Relaxed structures: amorphous Zr67Ti25Ta8 oxide

A learned potential made each cell by melting and quenching, and DFT then relaxed it at 0 K.

A cell of the glass, with its volume free (O65Ta2Ti8Zr22), relaxed in r2SCAN+rVV10:
97
Lattice="10.543 0 0 0 10.543 0 0 0 10.543" pbc="T T T"
O 10.498 4.689 0.123
Zr 4.569 4.997 0.226
O 6.759 8.829 0.197
Ti 2.789 1.209 0.317
O 9.75 7.322 0.375
O 2.003 7.428 0.432
O 9.11 2.116 0.745
O 9.567 10.128 0.684
O 3.404 3.25 0.845
O 4.519 0.874 0.999
O 4.263 8.397 0.993
O 7.093 0.583 1.223
O 5.686 3.78 1.577
O 8.25 5.356 1.574
Zr 1.634 4.453 1.734
Ta 9.842 8.558 1.779
Zr 5.523 9.839 1.819
O 3.716 5.755 1.957
Ti 8.731 0.905 2.081
O 2.393 1.402 2.28
O 1 9.097 2.296
Zr 2.751 7.733 2.393
Zr 4.378 2.422 2.518
O 8.382 9.549 2.641
O 0.144 3.628 2.71
Zr 7.323 4.16 2.755
O 1.311 6.156 2.918
O 3.456 9.614 3.045
O 7.977 2.194 3.317
O 10.174 0.773 3.37
O 5.265 0.864 3.525
O 3.002 3.743 3.533
O 9.464 7.605 3.597
O 6.095 9.041 3.61
Zr 1.68 0.18 3.696
O 6.419 5.794 3.688
O 4.069 7.325 3.938
Zr 4.344 5.36 4.043
O 5.551 3.363 4.119
Zr 9.91 2.699 4.278
Zr 7.938 8.955 4.537
O 8.352 4.365 4.575
O 1.52 8.325 4.637
O 1.293 2.033 4.766
Zr 0.33 6.648 4.785
Zr 4.412 9.2 4.87
Zr 6.363 1.629 5.068
O 7.972 0.358 5.295
Ti 2.115 3.635 5.319
O 0.381 4.468 5.44
O 2.816 5.484 5.423
O 2.777 10.324 5.413
Ta 7.173 5.777 5.499
O 6.854 7.63 5.682
O 9.058 6.262 6.049
O 5.388 0.046 6.095
O 5.287 5.525 6.063
O 9.125 8.932 6.176
O 9.327 2.394 6.299
O 3.672 8.101 6.483
Ti 1.807 8.868 6.506
O 2.93 3.019 6.731
O 0.556 7.476 6.696
O 5.917 2.378 6.918
O 0.753 10.344 6.861
Zr 9.44 0.317 6.999
O 7.456 4.594 7.045
Zr 9.54 4.332 7.086
Zr 3.806 6.252 7.311
Ti 9.197 7.775 7.636
O 2.144 5.4 7.933
Zr 5.218 0.692 8.06
O 0.457 3.439 8.22
O 6.888 9.92 8.321
Zr 6.499 3.586 8.544
O 9.866 6.1 8.494
O 2.131 8.011 8.502
O 7.59 7.228 8.62
O 9.355 9.263 8.619
Zr 2.492 3.365 8.712
O 9.317 1.312 8.811
O 4.484 4.225 8.763
O 3.553 1.584 9.05
O 4.532 9.5 8.961
O 8.579 3.87 9.1
O 4.661 6.95 9.167
Ti 6.133 8.296 9.166
O 6.531 1.719 9.338
Zr 1.137 6.368 9.473
Zr 8.029 0.173 9.899
Ti 10.102 2.871 9.903
Ti 3.15 8.646 9.944
O 6.516 5.108 10.019
Zr 8.508 5.708 10.206
O 1.304 2.326 10.301
O 2.406 4.994 10.284
O 2.225 10.117 10.447

A cell of the glass, with its volume free (O68Ta4Ti8Zr21), relaxed in r2SCAN+rVV10:
101
Lattice="10.7062 0 0 0 10.7062 0 0 0 10.7062" pbc="T T T"
O 1.469 5.952 0.05
O 7.015 5.719 0.094
Zr 1.139 10.556 0.144
Ti 5.783 4.114 0.238
Zr 9.772 2.471 0.301
Zr 3.156 7.228 0.274
O 6.43 2.45 0.358
Zr 1.956 3.788 0.376
O 7.252 10.605 0.417
O 4.059 3.631 0.539
O 4.784 8.64 0.556
O 9.97 0.415 0.689
O 9.133 6.078 0.922
Ti 0.024 6.875 0.901
O 10.612 8.71 0.863
O 4.961 0.464 1.217
O 7.295 7.969 1.15
Zr 8.754 9.522 1.324
O 0.077 3.842 1.474
O 2.25 0.192 1.794
O 3.043 5.583 1.792
O 5.894 4.802 2.027
Zr 6.736 1.315 2.125
O 8.667 2.236 2.117
Ti 7.322 6.055 2.131
O 2.706 8.132 2.116
O 2.387 2.844 2.192
Zr 3.963 9.779 2.236
O 0.496 6.283 2.584
Zr 4.051 3.923 2.746
O 8.052 10.507 2.948
O 5.306 2.392 3.142
O 8.412 5.153 3.129
O 9.073 8.314 3.17
Zr 10.331 4.462 3.38
Zr 1.895 1.345 3.49
Zr 2.458 6.635 3.519
O 6.409 7.002 3.566
O 5.464 9.808 3.587
O 0.111 10.704 3.826
O 0.324 2.539 3.899
Zr 9.211 1.476 4.141
O 4.01 5.403 4.1
Zr 7.215 8.793 4.057
O 3.072 10.43 4.164
O 7.183 1.503 4.362
O 3.264 2.642 4.581
O 1.43 4.928 4.6
O 1.042 7.56 4.842
O 3.742 7.805 4.8
Zr 10.344 8.991 4.755
O 9.003 3.449 4.863
O 6.179 4.457 5.192
Zr 5.606 2.336 5.266
Ti 4.227 9.571 5.344
O 9.63 5.744 5.404
Zr 5.259 6.405 5.435
O 8.477 8.893 5.66
O 5.904 8.603 5.805
Ti 0.569 6.001 5.92
O 4.991 0.505 6.032
Ta 7.965 4.607 6.006
O 9.43 0.909 6.095
O 7.345 6.466 6.147
Zr 2.52 3.464 6.305
O 3.624 5.294 6.596
O 7.165 2.819 6.731
O 0.288 9.531 6.667
O 4.369 2.842 7.028
O 3.249 9.617 7.022
O 2.072 1.698 7.098
O 0.939 4.598 7.138
O 0.735 7.064 7.445
Zr 7.233 8.225 7.379
O 5.367 6.762 7.582
Ta 9.823 0.148 7.735
Zr 3.838 0.946 7.73
O 8.418 4.686 7.891
Zr 1.738 8.753 8.062
O 8.541 9.635 8.17
Ta 4.258 5.439 8.395
O 5.932 1.048 8.749
Zr 7.262 2.596 8.713
Ti 1.017 5.617 8.797
O 2.82 6.875 8.761
O 0.701 10.465 8.847
O 9.112 1.594 8.908
O 5.693 4.173 8.984
O 7.723 7.084 9.009
O 2.669 4.374 9.092
O 6.052 8.969 9.088
O 10.264 6.776 9.518
O 3.699 0.165 9.597
O 10.582 4.342 9.594
Ta 8.773 5.528 9.685
O 2.062 8.791 10.147
O 8.278 3.689 10.247
O 4.79 6.276 10.229
Ti 5.489 10.552 10.163
Ti 6.268 7.556 10.354
O 1.107 2.002 10.55

A cell of the glass, with its volume free (O65Ta2Ti8Zr22), relaxed in r2SCAN+rVV10:
97
Lattice="10.4741 0 0 0 10.4741 0 0 0 10.4741" pbc="T T T"
O 1.886 8.744 0.118
Zr 3.703 4.88 0.233
O 7.269 1.641 0.303
O 8.124 7.177 0.268
Zr 9.14 0.824 0.406
O 1.651 1.269 0.423
Zr 6.002 0.004 0.523
O 10.043 2.789 0.61
O 1.814 4.027 0.991
O 9.872 9.559 0.951
O 0.358 6.9 1.117
O 3.937 10.314 1.12
Zr 6.58 3.299 1.331
O 3.053 6.327 1.515
Ti 0.911 2.376 1.922
O 4.981 4.571 1.851
Zr 0.852 8.835 2.006
O 6.984 9.803 2.096
O 5.389 1.728 2.166
Zr 7.989 6.63 2.162
O 6.094 7.175 2.334
Zr 1.248 5.513 2.431
O 10.21 1.113 2.544
O 7.561 4.734 2.556
Ti 3.6 0.619 2.744
O 2.523 2.12 2.953
O 7.784 2.297 2.953
Zr 4.497 6.099 3.102
O 9.717 5.869 3.246
O 2.253 9.849 3.185
O 0.47 3.659 3.352
O 1.351 7.353 3.554
O 4.179 8.081 3.65
O 9.85 9.113 3.598
O 2.802 5.021 3.736
Zr 6.133 8.897 3.651
Ti 6.151 1.752 3.936
O 4.884 0.177 3.978
Zr 8.77 3.953 4.09
O 7.844 7.593 4.097
Zr 9.203 0.534 4.261
O 4.545 2.84 4.499
O 7.261 0.283 4.584
Zr 2.292 3.327 4.743
Zr 9.929 7.394 4.701
O 5.75 5.801 4.781
Ti 2.689 8.408 4.755
O 6.961 3.157 5.096
O 9.37 2.352 5.249
O 1.693 1.553 5.584
O 8.676 5.482 5.597
O 0.935 8.605 5.664
O 6.015 8.674 5.716
Zr 5.387 4.134 5.843
O 3.15 6.978 5.839
O 3.382 9.716 5.827
O 0.963 4.877 5.91
Zr 7.114 7.02 6.231
O 9.704 0.093 6.328
O 3.375 4.009 6.404
O 8.964 8.039 6.428
Ti 2.513 0.556 6.757
O 4.325 1.333 6.9
Zr 2.457 5.72 7.109
Zr 5.54 10.11 7.103
Ti 10.466 9.074 7.152
Zr 8.858 1.796 7.319
O 5.619 6.037 7.346
O 7.096 0.804 7.415
Zr 9.852 5.018 7.392
O 0.702 6.821 7.544
O 0.125 3.13 7.636
O 8.164 3.747 7.74
O 5.663 3.526 7.841
O 1.504 9.862 7.969
O 6.586 8.302 8.063
O 8.113 6.248 8.177
O 4.013 9.039 8.233
O 2.434 1.589 8.495
Ta 4.246 2.511 8.614
Ti 6.929 4.847 8.722
Ta 4.943 7.483 8.918
O 9.821 1.213 9.034
O 2.885 3.948 8.96
O 2.98 6.616 9.049
O 9.924 8.437 8.953
O 4.771 0.719 9.315
O 0.376 5.068 9.295
Ti 8.132 8.197 9.322
Zr 0.901 2.98 9.477
Zr 0.957 7.122 9.63
O 5.339 5.779 9.812
Zr 2.76 10.359 9.807
O 7.714 9.862 9.894
O 4.845 3.076 10.334
O 7.457 4.365 10.315
O 5.418 8.459 10.383

A cell of the glass, with its volume free (O67Ta2Ti9Zr22), relaxed in r2SCAN+rVV10:
100
Lattice="10.5288 0 0 0 10.5288 0 0 0 10.5288" pbc="T T T"
Zr 0.428 7.129 0.28
Ti 6.361 9.824 0.323
O 2.192 6.133 0.436
O 8.977 6.348 0.355
O 6.828 1.036 0.528
O 4.166 1.398 0.633
O 9.608 3.578 0.754
Zr 3.94 7.385 0.864
O 2.724 3.741 0.973
O 2 8.696 1.01
O 9.838 0.726 1.059
O 4.74 9.426 1.337
O 1.889 0.787 1.402
O 9.918 8.479 1.379
O 5.857 7.051 1.68
Zr 8.072 7.515 1.893
O 7.237 9.484 2.006
Ti 2.048 5.048 2.24
O 0.383 5.912 2.194
Zr 8.232 0.84 2.265
Zr 3.117 2.143 2.339
Zr 0.709 9.832 2.269
O 3.658 6.024 2.381
O 7.646 5.544 2.535
O 7.459 2.71 2.628
Zr 8.994 4.075 2.669
O 4.697 3.535 2.946
O 1.489 3.296 2.97
Zr 5.551 5.394 3.043
Ti 5.525 9.745 3.209
O 4.468 0.942 3.363
O 9.485 10.194 3.496
O 1.386 8.437 3.65
O 6.826 0.5 3.785
O 9.763 2.273 3.808
O 9.107 7.618 3.75
O 1.473 0.409 4.023
Zr 5.959 2.28 4.127
O 1.914 5.362 4.201
O 6.648 8.491 4.182
O 4.195 8.908 4.222
O 9.717 4.938 4.373
Zr 0.436 6.803 4.359
O 6.746 4.258 4.601
O 4.709 5.991 4.764
Ti 10.219 0.704 4.899
Zr 0.682 3.509 4.885
Zr 2.401 9.479 5.274
O 2.738 3.287 5.427
Zr 8.527 8.667 5.498
Zr 5.399 7.715 5.66
O 8.621 0.414 5.845
O 7.388 6.802 5.875
O 2.198 7.361 5.899
O 0.106 9.555 5.884
O 6.197 1.697 6.046
O 3.543 0.766 6.074
Ta 7.766 4.924 6.106
Zr 3.061 5.298 6.113
O 0.673 1.845 6.2
O 8.828 3.314 6.194
O 10.013 7.058 6.153
O 0.867 4.811 6.5
O 4.206 8.977 6.747
O 6.69 9.242 6.689
Zr 5.231 0.266 7.183
Zr 2.53 2.146 7.156
O 4.489 6.467 7.222
Zr 8.17 1.792 7.287
O 6.453 4.421 7.279
O 1.956 9.642 7.371
Ti 0.195 6.1 7.611
O 3.454 3.908 7.686
O 8.945 8.692 7.683
O 8.948 5.407 7.865
Zr 2.934 7.845 7.945
Ti 0.147 9.591 7.931
O 2.17 5.978 8.101
O 9.56 0.578 8.375
O 6.519 1.576 8.455
O 6.645 6.923 8.546
Ti 7.298 8.546 8.5
O 3.926 1.099 8.672
Ti 5.699 5.372 8.799
O 0.645 7.879 8.768
O 9.038 2.909 8.915
O 1.548 2.72 9.101
O 5.852 9.752 9.065
O 1.099 0.014 9.493
O 0.292 5.32 9.493
Zr 2.664 4.479 9.584
O 3.593 8.62 9.644
O 4.795 3.642 9.717
Ti 5.323 1.994 9.827
Ta 8.93 4.682 9.761
Zr 10.438 1.703 9.904
O 7.06 4.759 9.922
O 4.352 6.061 9.861
O 7.715 8.659 10.313
Zr 2.922 10.41 10.39

A cell of the glass, with its volume free (O65Ta2Ti8Zr22), relaxed in r2SCAN+rVV10:
97
Lattice="10.6723 0 0 0 10.6723 0 0 0 10.6723" pbc="T T T"
O 6.45 4.378 0.249
Ti 3.318 1.578 0.308
O 10.251 1.837 0.339
O 0.626 9.262 0.359
O 4.292 0.134 0.493
O 7.5 1.769 0.48
Ti 6.844 8.324 0.529
O 5.136 8.022 0.6
O 3.919 5.503 0.91
Ti 0.527 7.373 0.967
O 8.857 4.454 1.378
O 7.55 6.873 1.441
O 6.764 10.005 1.433
O 4.171 2.867 1.531
O 2.44 7.857 1.485
O 2.026 0.928 1.643
Ti 0.335 1.663 1.93
Zr 7.266 3.199 1.885
O 0.841 5.832 2.129
Zr 1.724 9.679 2.412
Zr 2.931 6.108 2.58
O 0.085 8.304 2.598
O 10.419 0.162 2.715
O 0.641 3.14 2.843
O 6.061 4.456 3.028
O 3.648 9.606 3.144
Zr 10.09 4.689 3.162
Zr 6.679 6.404 3.216
O 6.207 1.778 3.27
O 4.698 7.039 3.255
O 8.638 3.05 3.435
Zr 4.383 2.981 3.543
Zr 6.508 10.267 3.486
O 7.77 8.569 3.564
O 3.065 4.533 3.91
O 8.586 5.927 3.933
Zr 9.562 9.441 4.003
O 8.164 0.342 4.334
O 3.306 1.567 4.385
O 2.363 7.111 4.422
Ti 4.037 8.448 4.424
O 1.389 10.069 4.526
O 5.598 9.186 4.865
Zr 7.533 2.409 5.02
O 0.163 4.755 5.133
O 6.422 6.388 5.241
O 10.096 7.77 5.263
O 5.594 3.231 5.541
Ti 2.11 1.033 5.666
Zr 2.138 5.443 5.685
Zr 8.465 6.665 5.902
O 7.935 4.309 6.036
O 9.96 10.102 5.992
O 1.036 2.339 6.066
O 3.29 8.99 6.103
O 6.551 0.896 6.179
Zr 1.038 8.768 6.162
O 4.065 5.357 6.333
O 8.938 2.007 6.453
Ta 5.869 4.961 6.542
Zr 9.957 3.788 6.85
O 7.777 8.615 6.907
Zr 8.377 0.019 7.009
O 1.759 6.992 6.951
O 3.382 1.924 7.05
O 1.767 10.492 7.275
O 9.624 5.857 7.385
Zr 5.394 1.895 7.531
O 1.314 4.609 7.581
O 6.938 6.223 7.58
Ti 3.67 9.518 7.845
O 5.639 3.865 8.147
Ti 6.651 7.964 8.234
O 0.174 8.477 8.155
Zr 1.934 2.698 8.292
O 4.813 8.084 8.292
O 4.878 0.063 8.353
O 10.636 2.571 8.413
Zr 0.529 6.507 8.517
O 7.204 1.309 8.604
O 9.548 0.181 8.724
O 8.684 4.011 9.053
O 4.332 5.731 9.144
O 2.669 8.99 9.276
Zr 0.747 10.135 9.257
Zr 8.933 2.053 9.534
O 6.941 9.436 9.536
O 2.052 1.069 9.614
O 7.306 7.127 9.742
O 4.924 2.187 9.804
O 2.825 3.482 9.937
O 1.713 6.575 10.142
Ta 4.629 4.241 10.219
Zr 3.624 7.328 10.16
Zr 6.117 0.464 10.311
Zr 8.246 5.458 10.373
O 9.952 6.641 10.392

A cell of the glass, with its volume free (O70Ta4Ti8Zr22), relaxed in r2SCAN+rVV10:
104
Lattice="10.7199 0 0 0 10.7199 0 0 0 10.7199" pbc="T T T"
O 3.672 8.843 0.041
O 1.012 3.99 0.128
O 5.46 6.646 0.071
Zr 5.911 8.71 0.06
O 0.026 6.662 0.168
Zr 2.018 7.616 0.241
O 5.085 1.854 0.294
O 10.282 0.235 0.359
Zr 1.004 1.918 0.449
Ta 2.941 4.453 0.442
O 2.282 0.253 0.842
O 7.824 2.156 0.924
O 7.51 10.456 1.055
O 9.293 4.223 1.357
Ti 0.184 5.311 1.395
O 9.55 8.712 1.427
O 5.202 10.18 1.378
O 2.706 2.796 1.501
O 2.072 5.898 1.469
Ti 6.083 1.139 1.592
O 4.484 4.488 1.572
O 6.544 7.986 1.941
O 1.636 8.621 1.961
Zr 5.552 6.172 2.123
Zr 0.269 10.118 2.135
Zr 3.469 9.794 2.304
O 0.183 1.633 2.38
O 3.958 7.513 2.525
O 7.234 5.316 2.646
O 6.211 2.685 2.791
Zr 8.044 8.864 2.847
O 0.915 4.266 2.929
O 10.228 6.401 2.888
O 4.467 1.013 3.016
Zr 4.138 3.091 3.192
Zr 7.969 3.605 3.209
O 1.822 10.572 3.526
O 9.663 10.003 3.623
Ti 0.636 2.491 3.932
O 7.059 10.28 4.024
O 4.701 5.244 4.076
O 4.252 9.368 4.15
Ta 0.204 5.472 4.304
O 2.437 2.794 4.421
O 8.164 7.589 4.449
O 9.975 3.706 4.489
Zr 3.455 7.365 4.45
O 8.266 1.932 4.564
O 1.868 6.138 4.749
Zr 5.3 0.256 4.944
O 0.157 1.118 5.124
O 7.284 4.273 5.112
O 4.884 2.516 5.153
Zr 8.812 0.146 5.269
Ti 1.69 10.506 5.359
O 2.231 8.757 5.65
O 3.246 0.609 5.766
O 4.942 7.169 5.769
O 10.369 8.603 5.922
Zr 5.646 5.197 6.025
O 9.967 5.883 5.995
Ta 8.748 7.592 6.22
O 6.74 1.021 6.371
Ta 3.358 2.485 6.411
Zr 7.878 2.809 6.47
O 3.71 4.396 6.644
O 7.977 9.293 6.619
O 5.315 9.761 6.645
O 1.559 2.68 6.885
O 9.078 1.025 7.117
O 7.445 6.362 7.102
O 0.853 10.544 7.186
O 9.638 3.505 7.328
O 6.344 3.753 7.503
O 2.614 7.049 7.469
Zr 4.488 8.174 7.536
Zr 1.055 8.522 7.488
Zr 0.14 1.708 7.844
Ti 10.115 5.259 7.854
O 4.155 1.751 8.013
Zr 6.86 10.427 7.981
O 4.947 6.036 8.066
O 9.932 7.328 8.114
O 1.106 5.023 8.151
Ti 3.012 5.41 8.172
O 3.005 9.464 8.222
O 6.147 8.247 8.705
O 7.272 1.56 9.09
Zr 5.561 2.74 9.237
Zr 6.8 6.083 9.169
O 1.64 1.354 9.322
O 8.866 5.059 9.3
O 8.468 9.933 9.348
O 5.355 10.438 9.442
O 3.731 3.881 9.492
O 0.896 8.73 9.609
Zr 3.334 0.025 9.67
O 9.787 2.323 9.839
O 2.888 6.101 9.911
Zr 9.592 8.271 10.141
O 6.709 4.202 10.198
O 7.833 7.408 10.294
Ti 8.551 0.715 10.523
Ti 8.538 3.635 10.516
